Relaxed surfaces of Ti2Co5GaB2 (P4/mbm)

Miller indices refer to the conventional cell with roughly a = 8.4 Å, c = 3.0 Å. A slab's termination, or an adsorbate's site, needn't be the most stable one. Unless it was free, the lattice is the bulk crystal's, which may come from another functional.

A (110) slab (16 B, 40 Co, 8 Ga and 16 Ti atoms), relaxed in RPBE:
80
Lattice="6.0462 0 0 0 12.0009 0 0 0 26.7009" pbc="T T F"
Ga 0 0.028 7.378
Ga 0 5.973 7.378
Ti 0 3 8.385
Ti 3.023 3 8.38
Co 1.464 7.673 8.377
Co 4.583 7.673 8.377
Co 1.464 10.329 8.377
Co 4.583 10.329 8.377
B 0 9.001 8.79
B 3.023 9.001 8.795
Co 1.503 0.937 9.047
Co 4.543 0.937 9.047
Co 1.503 5.063 9.047
Co 4.543 5.063 9.047
B 0 1.532 10.344
B 3.023 1.495 10.327
Co 1.545 3 10.329
Co 4.501 3 10.329
B 0 4.468 10.344
B 3.023 4.505 10.327
Ti 0 6.932 10.325
Ti 3.023 6.923 10.26
Ti 0 11.069 10.325
Ti 3.023 11.078 10.26
Co 1.536 9.001 10.373
Co 4.51 9.001 10.373
Co 1.509 0.896 11.593
Co 4.537 0.896 11.593
Co 1.509 5.105 11.593
Co 4.537 5.105 11.593
B 0 9.001 11.782
B 3.023 9.001 11.806
Ti 0 3 12.455
Ti 3.023 3 12.469
Co 1.508 7.749 12.468
Co 4.538 7.749 12.468
Co 1.508 10.252 12.468
Co 4.538 10.252 12.468
Ga 3.023 -0.001 13.347
Ga 3.023 6.002 13.347
Ga 0 0.001 13.354
Ga 0 5.999 13.354
Co 1.515 1.749 14.233
Co 4.531 1.749 14.233
Co 1.515 4.252 14.233
Co 4.531 4.252 14.233
Ti 0 9.001 14.232
Ti 3.023 9.001 14.246
B 0 3 14.895
B 3.023 3 14.919
Co 1.514 6.896 15.108
Co 4.532 6.896 15.108
Co 1.514 11.105 15.108
Co 4.532 11.105 15.108
Co 1.487 3 16.328
Co 4.559 3 16.328
Ti 0 0.923 16.441
Ti 3.023 0.932 16.376
Ti 0 5.078 16.441
Ti 3.023 5.069 16.376
B 0 7.496 16.374
B 3.023 7.533 16.357
Co 1.478 9.001 16.372
Co 4.568 9.001 16.372
B 0 10.506 16.374
B 3.023 10.469 16.357
Co 1.52 6.938 17.654
Co 4.526 6.938 17.654
Co 1.52 11.063 17.654
Co 4.526 11.063 17.654
B 0 3 17.905
B 3.023 3 17.91
Co 1.559 1.672 18.324
Co 4.487 1.672 18.324
Co 1.559 4.328 18.324
Co 4.487 4.328 18.324
Ti 0 9.001 18.321
Ti 3.023 9.001 18.316
Ga 3.023 6.028 19.323
Ga 3.023 11.973 19.323

A (110) slab with N added as an adsorbate (16 B, 40 Co, 8 Ga, 1 N and 16 Ti atoms), relaxed in RPBE with the first 54 atoms held:
81
Lattice="6.0462 0 0 0 12.0009 0 0 0 26.7009" pbc="T T F"
Ga 0 0.028 6.128
Ga 0 5.973 6.128
Ti 0 3 7.135
Ti 3.023 3 7.13
Co 1.464 7.673 7.127
Co 4.583 7.673 7.127
Co 1.464 10.329 7.127
Co 4.583 10.329 7.127
B 0 9.001 7.54
B 3.023 9.001 7.545
Co 1.503 0.937 7.797
Co 4.543 0.937 7.797
Co 1.503 5.063 7.797
Co 4.543 5.063 7.797
Ti 3.023 6.923 9.01
Ti 3.023 11.078 9.01
B 0 1.532 9.094
B 3.023 1.495 9.077
Co 1.545 3 9.079
Co 4.501 3 9.079
B 0 4.468 9.094
B 3.023 4.505 9.077
Ti 0 6.932 9.075
Co 1.536 9.001 9.123
Co 4.51 9.001 9.123
Ti 0 11.069 9.075
Co 1.509 0.896 10.343
Co 4.537 0.896 10.343
Co 1.509 5.105 10.343
Co 4.537 5.105 10.343
B 0 9.001 10.532
B 3.023 9.001 10.556
Ti 0 3 11.205
Ti 3.023 3 11.219
Co 1.508 7.749 11.218
Co 4.538 7.749 11.218
Co 1.508 10.252 11.218
Co 4.538 10.252 11.218
Ga 0 0.001 12.104
Ga 3.023 -0.001 12.097
Ga 0 5.999 12.104
Ga 3.023 6.002 12.097
Co 1.515 1.749 12.983
Co 4.531 1.749 12.983
Co 1.515 4.252 12.983
Co 4.531 4.252 12.983
Ti 0 9.001 12.982
Ti 3.023 9.001 12.996
B 0 3 13.645
B 3.023 3 13.669
Co 1.514 6.896 13.858
Co 4.532 6.896 13.858
Co 1.514 11.105 13.858
Co 4.532 11.105 13.858
Ti 3.021 0.919 15.118
Co 1.49 2.997 15.079
Co 4.557 2.997 15.075
Ti 3.027 5.078 15.127
B 0.019 7.52 15.13
B 3.024 7.55 15.128
Co 1.491 9.009 15.103
Co 4.562 9.006 15.094
B 3.02 10.454 15.135
Ti 0 0.91 15.177
Ti 6.045 5.085 15.179
B 0.005 10.484 15.157
Co 1.54 6.92 16.387
Co 4.556 6.899 16.354
Co 1.517 11.101 16.389
Co 4.526 11.109 16.371
B 3.016 2.997 16.655
B 6.039 3.007 16.655
Co 1.544 1.684 17.077
Co 4.487 1.673 17.072
Co 1.545 4.332 17.059
Co 4.473 4.314 17.08
Ti 5.965 8.907 17.193
Ti 3.078 8.951 17.202
N 4.501 8.047 18.035
Ga 3.021 6.029 18.116
Ga 3.007 11.974 18.055

A (110) slab with H added as an adsorbate (16 B, 40 Co, 8 Ga, 1 H and 16 Ti atoms), relaxed in RPBE with the first 54 atoms held:
81
Lattice="6.0462 0 0 0 12.0009 0 0 0 26.7009" pbc="T T F"
Ga 0 0.028 6.128
Ga 0 5.973 6.128
Ti 0 3 7.135
Ti 3.023 3 7.13
Co 1.464 7.673 7.127
Co 4.583 7.673 7.127
Co 1.464 10.329 7.127
Co 4.583 10.329 7.127
B 0 9.001 7.54
B 3.023 9.001 7.545
Co 1.503 0.937 7.797
Co 4.543 0.937 7.797
Co 1.503 5.063 7.797
Co 4.543 5.063 7.797
Ti 3.023 6.923 9.01
Ti 3.023 11.078 9.01
B 0 1.532 9.094
B 3.023 1.495 9.077
Co 1.545 3 9.079
Co 4.501 3 9.079
B 0 4.468 9.094
B 3.023 4.505 9.077
Ti 0 6.932 9.075
Co 1.536 9.001 9.123
Co 4.51 9.001 9.123
Ti 0 11.069 9.075
Co 1.509 0.896 10.343
Co 4.537 0.896 10.343
Co 1.509 5.105 10.343
Co 4.537 5.105 10.343
B 0 9.001 10.532
B 3.023 9.001 10.556
Ti 0 3 11.205
Ti 3.023 3 11.219
Co 1.508 7.749 11.218
Co 4.538 7.749 11.218
Co 1.508 10.252 11.218
Co 4.538 10.252 11.218
Ga 0 0.001 12.104
Ga 3.023 -0.001 12.097
Ga 0 5.999 12.104
Ga 3.023 6.002 12.097
Co 1.515 1.749 12.983
Co 4.531 1.749 12.983
Co 1.515 4.252 12.983
Co 4.531 4.252 12.983
Ti 0 9.001 12.982
Ti 3.023 9.001 12.996
B 0 3 13.645
B 3.023 3 13.669
Co 1.514 6.896 13.858
Co 4.532 6.896 13.858
Co 1.514 11.105 13.858
Co 4.532 11.105 13.858
Ti 3.023 0.931 15.111
Co 1.485 2.991 15.073
Co 4.555 2.994 15.073
Ti 3.022 5.069 15.138
B 0.007 7.5 15.128
B 3.024 7.53 15.116
Co 1.494 9.002 15.126
Co 4.569 9.001 15.101
B 0.005 10.505 15.118
B 3.025 10.472 15.104
Ti 6.044 0.922 15.177
Ti 6.041 5.073 15.197
Co 1.527 6.934 16.399
Co 4.529 6.96 16.438
Co 1.527 11.069 16.402
Co 4.532 11.067 16.396
B 3.006 2.989 16.647
B 6.027 2.976 16.651
Co 1.55 1.655 17.065
Co 4.466 1.659 17.066
Co 1.515 4.295 17.064
Co 4.469 4.306 17.078
Ti 0.021 9.042 17.065
Ti 3.036 9.031 17.071
H 4.584 7.877 17.841
Ga 2.945 5.931 18.087
Ga 3.02 11.967 18.079

A (110) slab with H added as an adsorbate (16 B, 40 Co, 8 Ga, 1 H and 16 Ti atoms), relaxed in RPBE with the first 54 atoms held:
81
Lattice="6.0462 0 0 0 12.0009 0 0 0 26.7009" pbc="T T F"
Ga 0 0.028 6.128
Ga 0 5.973 6.128
Ti 0 3 7.135
Ti 3.023 3 7.13
Co 1.464 7.673 7.127
Co 4.583 7.673 7.127
Co 1.464 10.329 7.127
Co 4.583 10.329 7.127
B 0 9.001 7.54
B 3.023 9.001 7.545
Co 1.503 0.937 7.797
Co 4.543 0.937 7.797
Co 1.503 5.063 7.797
Co 4.543 5.063 7.797
Ti 3.023 6.923 9.01
Ti 3.023 11.078 9.01
B 0 1.532 9.094
B 3.023 1.495 9.077
Co 1.545 3 9.079
Co 4.501 3 9.079
B 0 4.468 9.094
B 3.023 4.505 9.077
Ti 0 6.932 9.075
Co 1.536 9.001 9.123
Co 4.51 9.001 9.123
Ti 0 11.069 9.075
Co 1.509 0.896 10.343
Co 4.537 0.896 10.343
Co 1.509 5.105 10.343
Co 4.537 5.105 10.343
B 0 9.001 10.532
B 3.023 9.001 10.556
Ti 0 3 11.205
Ti 3.023 3 11.219
Co 1.508 7.749 11.218
Co 4.538 7.749 11.218
Co 1.508 10.252 11.218
Co 4.538 10.252 11.218
Ga 0 0.001 12.104
Ga 3.023 -0.001 12.097
Ga 0 5.999 12.104
Ga 3.023 6.002 12.097
Co 1.515 1.749 12.983
Co 4.531 1.749 12.983
Co 1.515 4.252 12.983
Co 4.531 4.252 12.983
Ti 0 9.001 12.982
Ti 3.023 9.001 12.996
B 0 3 13.645
B 3.023 3 13.669
Co 1.514 6.896 13.858
Co 4.532 6.896 13.858
Co 1.514 11.105 13.858
Co 4.532 11.105 13.858
Ti 3.022 0.928 15.119
Co 1.488 3 15.075
Co 4.554 3 15.077
Ti 3.022 5.073 15.119
B 0.005 7.502 15.15
B 3.018 7.541 15.13
Co 1.493 9.001 15.094
B 0.005 10.499 15.15
B 3.018 10.46 15.13
Ti 0.002 0.918 15.177
Ti 0.002 5.082 15.177
Co 4.566 9.001 15.163
Co 4.519 6.856 16.354
Co 1.525 6.957 16.416
Co 1.525 11.044 16.416
Co 4.519 11.145 16.354
B 3.015 3 16.662
B 6.035 3 16.65
Co 1.543 1.676 17.07
Co 4.481 1.68 17.075
Co 1.543 4.324 17.07
Co 4.481 4.321 17.075
Ti 6.028 9.001 17.139
Ti 3.101 9.001 17.164
Ga 3.005 6.013 18.063
Ga 3.005 11.988 18.063
H 4.582 9.001 18.356

A (110) slab with H added as an adsorbate (16 B, 40 Co, 8 Ga, 1 H and 16 Ti atoms), relaxed in RPBE with the first 54 atoms held:
81
Lattice="6.0462 0 0 0 12.0009 0 0 0 26.7009" pbc="T T F"
Ga 0 0.028 6.128
Ga 0 5.973 6.128
Ti 0 3 7.135
Ti 3.023 3 7.13
Co 1.464 7.673 7.127
Co 4.583 7.673 7.127
Co 1.464 10.329 7.127
Co 4.583 10.329 7.127
B 0 9.001 7.54
B 3.023 9.001 7.545
Co 1.503 0.937 7.797
Co 4.543 0.937 7.797
Co 1.503 5.063 7.797
Co 4.543 5.063 7.797
Ti 3.023 6.923 9.01
Ti 3.023 11.078 9.01
B 0 1.532 9.094
B 3.023 1.495 9.077
Co 1.545 3 9.079
Co 4.501 3 9.079
B 0 4.468 9.094
B 3.023 4.505 9.077
Ti 0 6.932 9.075
Co 1.536 9.001 9.123
Co 4.51 9.001 9.123
Ti 0 11.069 9.075
Co 1.509 0.896 10.343
Co 4.537 0.896 10.343
Co 1.509 5.105 10.343
Co 4.537 5.105 10.343
B 0 9.001 10.532
B 3.023 9.001 10.556
Ti 0 3 11.205
Ti 3.023 3 11.219
Co 1.508 7.749 11.218
Co 4.538 7.749 11.218
Co 1.508 10.252 11.218
Co 4.538 10.252 11.218
Ga 0 0.001 12.104
Ga 3.023 -0.001 12.097
Ga 0 5.999 12.104
Ga 3.023 6.002 12.097
Co 1.515 1.749 12.983
Co 4.531 1.749 12.983
Co 1.515 4.252 12.983
Co 4.531 4.252 12.983
Ti 0 9.001 12.982
Ti 3.023 9.001 12.996
B 0 3 13.645
B 3.023 3 13.669
Co 1.514 6.896 13.858
Co 4.532 6.896 13.858
Co 1.514 11.105 13.858
Co 4.532 11.105 13.858
Ti 3.025 0.932 15.12
Co 1.487 3.006 15.081
Co 4.566 2.999 15.076
Ti 3.034 5.068 15.113
B 3.02 7.524 15.112
B 6.041 7.515 15.101
Co 1.491 8.992 15.142
Co 4.557 9.006 15.111
B 0.001 10.505 15.113
B 3.022 10.477 15.106
Ti 0.002 0.921 15.188
Ti 6.044 5.076 15.198
Co 1.484 6.929 16.42
Co 4.526 6.963 16.4
Co 1.516 11.071 16.4
Co 4.529 11.058 16.402
B 3.036 2.993 16.64
B 0.002 2.965 16.654
Co 1.576 1.685 17.08
Co 4.485 1.662 17.071
Co 1.553 4.327 17.094
Co 4.483 4.305 17.085
H 0.54 5.683 17.12
Ti 3.032 9.016 17.076
Ti 6.039 9.054 17.076
Ga 3.069 6.024 18.081
Ga 3.022 11.971 18.075

A (110) slab with H added as an adsorbate (16 B, 40 Co, 8 Ga, 1 H and 16 Ti atoms), relaxed in RPBE with the first 54 atoms held:
81
Lattice="6.0462 0 0 0 12.0009 0 0 0 26.7009" pbc="T T F"
Ga 0 0.028 6.128
Ga 0 5.973 6.128
Ti 0 3 7.135
Ti 3.023 3 7.13
Co 1.464 7.673 7.127
Co 4.583 7.673 7.127
Co 1.464 10.329 7.127
Co 4.583 10.329 7.127
B 0 9.001 7.54
B 3.023 9.001 7.545
Co 1.503 0.937 7.797
Co 4.543 0.937 7.797
Co 1.503 5.063 7.797
Co 4.543 5.063 7.797
Ti 3.023 6.923 9.01
Ti 3.023 11.078 9.01
B 0 1.532 9.094
B 3.023 1.495 9.077
Co 1.545 3 9.079
Co 4.501 3 9.079
B 0 4.468 9.094
B 3.023 4.505 9.077
Ti 0 6.932 9.075
Co 1.536 9.001 9.123
Co 4.51 9.001 9.123
Ti 0 11.069 9.075
Co 1.509 0.896 10.343
Co 4.537 0.896 10.343
Co 1.509 5.105 10.343
Co 4.537 5.105 10.343
B 0 9.001 10.532
B 3.023 9.001 10.556
Ti 0 3 11.205
Ti 3.023 3 11.219
Co 1.508 7.749 11.218
Co 4.538 7.749 11.218
Co 1.508 10.252 11.218
Co 4.538 10.252 11.218
Ga 0 0.001 12.104
Ga 3.023 -0.001 12.097
Ga 0 5.999 12.104
Ga 3.023 6.002 12.097
Co 1.515 1.749 12.983
Co 4.531 1.749 12.983
Co 1.515 4.252 12.983
Co 4.531 4.252 12.983
Ti 0 9.001 12.982
Ti 3.023 9.001 12.996
B 0 3 13.645
B 3.023 3 13.669
Co 1.514 6.896 13.858
Co 4.532 6.896 13.858
Co 1.514 11.105 13.858
Co 4.532 11.105 13.858
Co 1.476 3 15.079
Co 4.57 3 15.079
B 0 7.501 15.115
B 3.023 7.525 15.106
Co 1.488 9.001 15.115
Co 4.558 9.001 15.115
B 0 10.5 15.115
B 3.023 10.476 15.106
Ti 0 0.921 15.169
Ti 3.023 0.935 15.159
Ti 0 5.08 15.169
Ti 3.023 5.065 15.159
Co 1.509 6.952 16.406
Co 4.537 6.952 16.406
Co 1.509 11.049 16.406
Co 4.537 11.049 16.406
B 3.023 3 16.626
B 0 3 16.688
Co 1.581 1.652 17.069
Co 4.466 1.652 17.069
Co 1.581 4.349 17.069
Co 4.466 4.349 17.069
Ti 0 9.001 17.072
Ti 3.023 9.001 17.069
H 0 3 17.985
Ga 3.023 6.052 18.07
Ga 3.023 11.949 18.07

A (110) slab with OH added as an adsorbate (16 B, 40 Co, 8 Ga, 1 H, 1 O and 16 Ti atoms), relaxed in RPBE with the first 54 atoms held:
82
Lattice="6.0462 0 0 0 12.0009 0 0 0 26.7009" pbc="T T F"
Ga 0 0.028 6.128
Ga 0 5.973 6.128
Ti 0 3 7.135
Ti 3.023 3 7.13
Co 1.464 7.673 7.127
Co 4.583 7.673 7.127
Co 1.464 10.329 7.127
Co 4.583 10.329 7.127
B 0 9.001 7.54
B 3.023 9.001 7.545
Co 1.503 0.937 7.797
Co 4.543 0.937 7.797
Co 1.503 5.063 7.797
Co 4.543 5.063 7.797
Ti 3.023 6.923 9.01
Ti 3.023 11.078 9.01
B 0 1.532 9.094
B 3.023 1.495 9.077
Co 1.545 3 9.079
Co 4.501 3 9.079
B 0 4.468 9.094
B 3.023 4.505 9.077
Ti 0 6.932 9.075
Co 1.536 9.001 9.123
Co 4.51 9.001 9.123
Ti 0 11.069 9.075
Co 1.509 0.896 10.343
Co 4.537 0.896 10.343
Co 1.509 5.105 10.343
Co 4.537 5.105 10.343
B 0 9.001 10.532
B 3.023 9.001 10.556
Ti 0 3 11.205
Ti 3.023 3 11.219
Co 1.508 7.749 11.218
Co 4.538 7.749 11.218
Co 1.508 10.252 11.218
Co 4.538 10.252 11.218
Ga 0 0.001 12.104
Ga 3.023 -0.001 12.097
Ga 0 5.999 12.104
Ga 3.023 6.002 12.097
Co 1.515 1.749 12.983
Co 4.531 1.749 12.983
Co 1.515 4.252 12.983
Co 4.531 4.252 12.983
Ti 0 9.001 12.982
Ti 3.023 9.001 12.996
B 0 3 13.645
B 3.023 3 13.669
Co 1.514 6.896 13.858
Co 4.532 6.896 13.858
Co 1.514 11.105 13.858
Co 4.532 11.105 13.858
Ti 3.023 0.927 15.111
Co 1.489 2.998 15.07
Co 4.55 3 15.075
Ti 3.021 5.078 15.119
B 3.019 7.548 15.137
Co 1.497 9.002 15.088
B 0.004 10.498 15.149
B 3.02 10.452 15.128
Ti 0.004 0.918 15.172
Ti 0.003 5.083 15.178
B 0 7.503 15.169
Co 4.572 8.996 15.187
Co 4.501 6.811 16.341
Co 4.512 11.163 16.34
Co 1.531 6.982 16.435
Co 1.533 11.027 16.429
B 6.025 2.99 16.646
B 3.009 2.996 16.657
Co 1.531 1.675 17.063
Co 4.48 1.678 17.067
Co 1.519 4.309 17.066
Co 4.481 4.306 17.076
Ti 0.017 9.04 17.163
Ti 3.114 9.013 17.199
Ga 3.005 0.013 18.059
Ga 2.974 5.951 18.061
O 4.652 8.919 18.631
H 4.682 8.049 19.074

A (110) slab with OH added as an adsorbate (16 B, 40 Co, 8 Ga, 1 H, 1 O and 16 Ti atoms), relaxed in RPBE with the first 54 atoms held:
82
Lattice="6.0462 0 0 0 12.0009 0 0 0 26.7009" pbc="T T F"
Ga 0 0.028 6.128
Ga 0 5.973 6.128
Ti 0 3 7.135
Ti 3.023 3 7.13
Co 1.464 7.673 7.127
Co 4.583 7.673 7.127
Co 1.464 10.329 7.127
Co 4.583 10.329 7.127
B 0 9.001 7.54
B 3.023 9.001 7.545
Co 1.503 0.937 7.797
Co 4.543 0.937 7.797
Co 1.503 5.063 7.797
Co 4.543 5.063 7.797
Ti 3.023 6.923 9.01
Ti 3.023 11.078 9.01
B 0 1.532 9.094
B 3.023 1.495 9.077
Co 1.545 3 9.079
Co 4.501 3 9.079
B 0 4.468 9.094
B 3.023 4.505 9.077
Ti 0 6.932 9.075
Co 1.536 9.001 9.123
Co 4.51 9.001 9.123
Ti 0 11.069 9.075
Co 1.509 0.896 10.343
Co 4.537 0.896 10.343
Co 1.509 5.105 10.343
Co 4.537 5.105 10.343
B 0 9.001 10.532
B 3.023 9.001 10.556
Ti 0 3 11.205
Ti 3.023 3 11.219
Co 1.508 7.749 11.218
Co 4.538 7.749 11.218
Co 1.508 10.252 11.218
Co 4.538 10.252 11.218
Ga 0 0.001 12.104
Ga 3.023 -0.001 12.097
Ga 0 5.999 12.104
Ga 3.023 6.002 12.097
Co 1.515 1.749 12.983
Co 4.531 1.749 12.983
Co 1.515 4.252 12.983
Co 4.531 4.252 12.983
Ti 0 9.001 12.982
Ti 3.023 9.001 12.996
B 0 3 13.645
B 3.023 3 13.669
Co 1.514 6.896 13.858
Co 4.532 6.896 13.858
Co 1.514 11.105 13.858
Co 4.532 11.105 13.858
Ti 3.023 0.929 15.125
Co 1.487 3 15.076
Co 4.559 3 15.076
Ti 3.023 5.069 15.122
B 0 7.512 15.148
B 3.023 7.533 15.108
Co 1.489 9 15.123
Co 4.557 9 15.123
B 3.023 10.469 15.109
Ti 0 0.912 15.183
Ti 0 5.087 15.181
B 0 10.487 15.159
Co 1.529 6.923 16.388
Co 4.517 6.923 16.388
Co 1.534 11.084 16.387
Co 4.513 11.084 16.387
B 0 3.002 16.649
B 3.023 3.001 16.661
Co 1.554 1.679 17.072
Co 4.493 1.679 17.072
Co 1.555 4.326 17.07
Co 4.491 4.326 17.07
Ti 3.023 9 17.067
Ti 0 8.982 17.269
Ga 3.023 6.024 18.061
Ga 3.023 11.989 18.061
O 0 9.125 19.104
H 0 9.906 19.676

A (110) slab with Cl added as an adsorbate (16 B, 1 Cl, 40 Co, 8 Ga and 16 Ti atoms), relaxed in RPBE with the first 54 atoms held:
81
Lattice="6.0462 0 0 0 12.0009 0 0 0 26.7009" pbc="T T F"
Ga 0 0.028 6.128
Ga 0 5.973 6.128
Ti 0 3 7.135
Ti 3.023 3 7.13
Co 1.464 7.673 7.127
Co 4.583 7.673 7.127
Co 1.464 10.329 7.127
Co 4.583 10.329 7.127
B 0 9.001 7.54
B 3.023 9.001 7.545
Co 1.503 0.937 7.797
Co 4.543 0.937 7.797
Co 1.503 5.063 7.797
Co 4.543 5.063 7.797
Ti 3.023 6.923 9.01
Ti 3.023 11.078 9.01
B 0 1.532 9.094
B 3.023 1.495 9.077
Co 1.545 3 9.079
Co 4.501 3 9.079
B 0 4.468 9.094
B 3.023 4.505 9.077
Ti 0 6.932 9.075
Co 1.536 9.001 9.123
Co 4.51 9.001 9.123
Ti 0 11.069 9.075
Co 1.509 0.896 10.343
Co 4.537 0.896 10.343
Co 1.509 5.105 10.343
Co 4.537 5.105 10.343
B 0 9.001 10.532
B 3.023 9.001 10.556
Ti 0 3 11.205
Ti 3.023 3 11.219
Co 1.508 7.749 11.218
Co 4.538 7.749 11.218
Co 1.508 10.252 11.218
Co 4.538 10.252 11.218
Ga 0 0.001 12.104
Ga 3.023 -0.001 12.097
Ga 0 5.999 12.104
Ga 3.023 6.002 12.097
Co 1.515 1.749 12.983
Co 4.531 1.749 12.983
Co 1.515 4.252 12.983
Co 4.531 4.252 12.983
Ti 0 9.001 12.982
Ti 3.023 9.001 12.996
B 0 3 13.645
B 3.023 3 13.669
Co 1.514 6.896 13.858
Co 4.532 6.896 13.858
Co 1.514 11.105 13.858
Co 4.532 11.105 13.858
Ti 3.023 0.925 15.116
Co 1.489 3 15.071
Co 4.551 3 15.074
Ti 3.023 5.076 15.115
B 3.02 7.549 15.13
Co 1.494 9.001 15.095
B 3.02 10.452 15.13
Ti 0.003 0.916 15.176
Ti 0.003 5.085 15.176
B 0.002 7.504 15.161
Co 4.573 9.001 15.18
B 0.002 10.497 15.161
Co 4.506 6.845 16.347
Co 4.506 11.157 16.347
Co 1.534 6.969 16.424
Co 1.534 11.033 16.424
B 6.027 3 16.645
B 3.009 3 16.658
Co 1.527 1.68 17.065
Co 4.481 1.683 17.068
Co 1.527 4.32 17.065
Co 4.481 4.318 17.068
Ti 0.026 9.001 17.176
Ti 3.08 9.001 17.187
Ga 2.999 0.02 18.059
Ga 2.999 5.98 18.059
Cl 4.679 9 19.19

A (110) slab with Cl added as an adsorbate (16 B, 1 Cl, 40 Co, 8 Ga and 16 Ti atoms), relaxed in RPBE with the first 54 atoms held:
81
Lattice="6.0462 0 0 0 12.0009 0 0 0 26.7009" pbc="T T F"
Ga 0 0.028 6.128
Ga 0 5.973 6.128
Ti 0 3 7.135
Ti 3.023 3 7.13
Co 1.464 7.673 7.127
Co 4.583 7.673 7.127
Co 1.464 10.329 7.127
Co 4.583 10.329 7.127
B 0 9.001 7.54
B 3.023 9.001 7.545
Co 1.503 0.937 7.797
Co 4.543 0.937 7.797
Co 1.503 5.063 7.797
Co 4.543 5.063 7.797
Ti 3.023 6.923 9.01
Ti 3.023 11.078 9.01
B 0 1.532 9.094
B 3.023 1.495 9.077
Co 1.545 3 9.079
Co 4.501 3 9.079
B 0 4.468 9.094
B 3.023 4.505 9.077
Ti 0 6.932 9.075
Co 1.536 9.001 9.123
Co 4.51 9.001 9.123
Ti 0 11.069 9.075
Co 1.509 0.896 10.343
Co 4.537 0.896 10.343
Co 1.509 5.105 10.343
Co 4.537 5.105 10.343
B 0 9.001 10.532
B 3.023 9.001 10.556
Ti 0 3 11.205
Ti 3.023 3 11.219
Co 1.508 7.749 11.218
Co 4.538 7.749 11.218
Co 1.508 10.252 11.218
Co 4.538 10.252 11.218
Ga 0 0.001 12.104
Ga 3.023 -0.001 12.097
Ga 0 5.999 12.104
Ga 3.023 6.002 12.097
Co 1.515 1.749 12.983
Co 4.531 1.749 12.983
Co 1.515 4.252 12.983
Co 4.531 4.252 12.983
Ti 0 9.001 12.982
Ti 3.023 9.001 12.996
B 0 3 13.645
B 3.023 3 13.669
Co 1.514 6.896 13.858
Co 4.532 6.896 13.858
Co 1.514 11.105 13.858
Co 4.532 11.105 13.858
Ti 3.023 0.93 15.124
Co 1.486 3 15.075
Co 4.56 3 15.075
Ti 3.023 5.07 15.124
B 3.023 7.535 15.109
Co 1.484 9.001 15.128
Co 4.562 9.001 15.128
B 3.023 10.466 15.109
Ti 0 0.913 15.183
Ti 0 5.088 15.183
B 0 7.51 15.155
B 0 10.492 15.155
Co 1.536 6.922 16.389
Co 4.511 6.922 16.389
Co 1.536 11.08 16.389
Co 4.511 11.08 16.389
B 0 3 16.647
B 3.023 3 16.661
Co 1.556 1.675 17.069
Co 4.49 1.675 17.069
Co 1.556 4.325 17.069
Co 4.49 4.325 17.069
Ti 3.023 9.001 17.079
Ti 0 9 17.241
Ga 3.023 6.016 18.065
Ga 3.023 11.985 18.066
Cl 0 9.002 19.504

A (110) slab (8 B, 20 Co, 4 Ga and 8 Ti atoms, net moment 6.9 μB), relaxed in r2SCAN with the first 14 atoms held:
40
Lattice="2.9134 0 0 0 11.9737 0 0 0 25.7807" pbc="T T F"
Co 1.457 0.899 11.598
Co 1.457 5.088 11.598
B 0 8.98 11.791
Ti 0 2.993 12.444
Co 1.457 7.725 12.438
Co 1.457 10.235 12.438
Ga 0 0 13.337
Ga 0 5.987 13.337
Co 1.457 1.739 14.236
Co 1.457 4.248 14.236
Ti 0 8.98 14.23
B 0 2.993 14.882
Co 1.457 6.886 15.075
Co 1.457 11.074 15.075
Ga 0 6.004 7.383
Ga 0 11.956 7.383
Ti 0 2.993 8.346
Co 1.457 7.672 8.321
Co 1.457 10.288 8.321
B 0 8.98 8.826
Co 1.457 0.963 9.035
Co 1.457 5.024 9.035
Co 1.457 2.993 10.341
Ti 0 6.905 10.298
Ti 0 11.056 10.298
B 0 1.529 10.354
B 0 4.458 10.354
Co 1.457 8.98 10.354
Ti 0 0.916 16.341
Co 1.457 2.993 16.328
Ti 0 5.071 16.341
B 0 7.488 16.384
Co 1.457 8.98 16.372
B 0 10.472 16.384
Co 1.457 6.857 17.635
Co 1.457 11.104 17.635
B 0 2.993 17.897
Co 1.457 1.567 18.262
Co 1.457 4.42 18.262
Ti 0 8.98 18.315

A (210) slab (12 B, 30 Co, 6 Ga and 12 Ti atoms, net moment 11.4 μB), relaxed in r2SCAN with the first 26 atoms held:
60
Lattice="2.9134 0 0 0 18.932 0 0 0 26.2582" pbc="T T F"
Ti 0 12.023 11.136
Co 1.457 1.59 11.195
Co 1.457 5.68 11.236
Ga 0 15.146 11.236
Co 1.457 9.769 11.276
Ti 0 18.268 11.335
Ti 0 7.672 11.9
B 0 5.222 12.609
Co 1.457 13.743 12.601
Co 1.457 16.511 12.639
B 0 9.986 12.671
Co 1.457 3.827 12.826
Ga 0 1.893 13.129
Co 1.457 11.359 13.129
Co 1.457 18.892 13.432
Co 1.457 6.208 13.619
B 0 12.733 13.587
B 0 17.497 13.649
Co 1.457 8.976 13.657
Ti 0 15.046 14.358
Ti 0 4.451 14.923
Ga 0 7.573 15.022
Co 1.457 12.949 14.982
Co 1.457 17.039 15.022
Co 1.457 2.197 15.063
Ti 0 10.695 15.122
Ti 0 0.575 7.441
Ga 0 3.797 7.507
Co 1.457 17.335 7.498
Ti 0 15.314 8.196
Co 1.457 2.329 8.741
Co 1.457 5.09 8.9
B 0 17.551 8.87
Co 1.457 11.489 9.029
B 0 12.849 8.962
Co 1.457 0.004 9.338
Ga 0 9.504 9.287
Co 1.457 7.577 9.733
Co 1.457 13.876 9.663
B 0 1.385 9.824
B 0 6.189 9.775
Co 1.457 16.542 9.871
Ti 0 3.736 10.534
Ti 0 0.069 15.671
Co 1.457 6.137 16.352
Co 1.457 8.933 16.374
B 0 2.342 16.488
B 0 16.616 16.55
Co 1.457 15.194 16.558
Co 1.457 3.753 16.932
Ga 0 13.27 16.96
Co 1.457 11.286 17.146
Co 1.457 17.826 17.301
B 0 5.178 17.424
Co 1.457 1.353 17.483
B 0 9.902 17.52
Ti 0 7.52 18.046
Ti 0 3.139 18.777
Co 1.457 5.337 18.798
Co 1.457 9.297 18.805
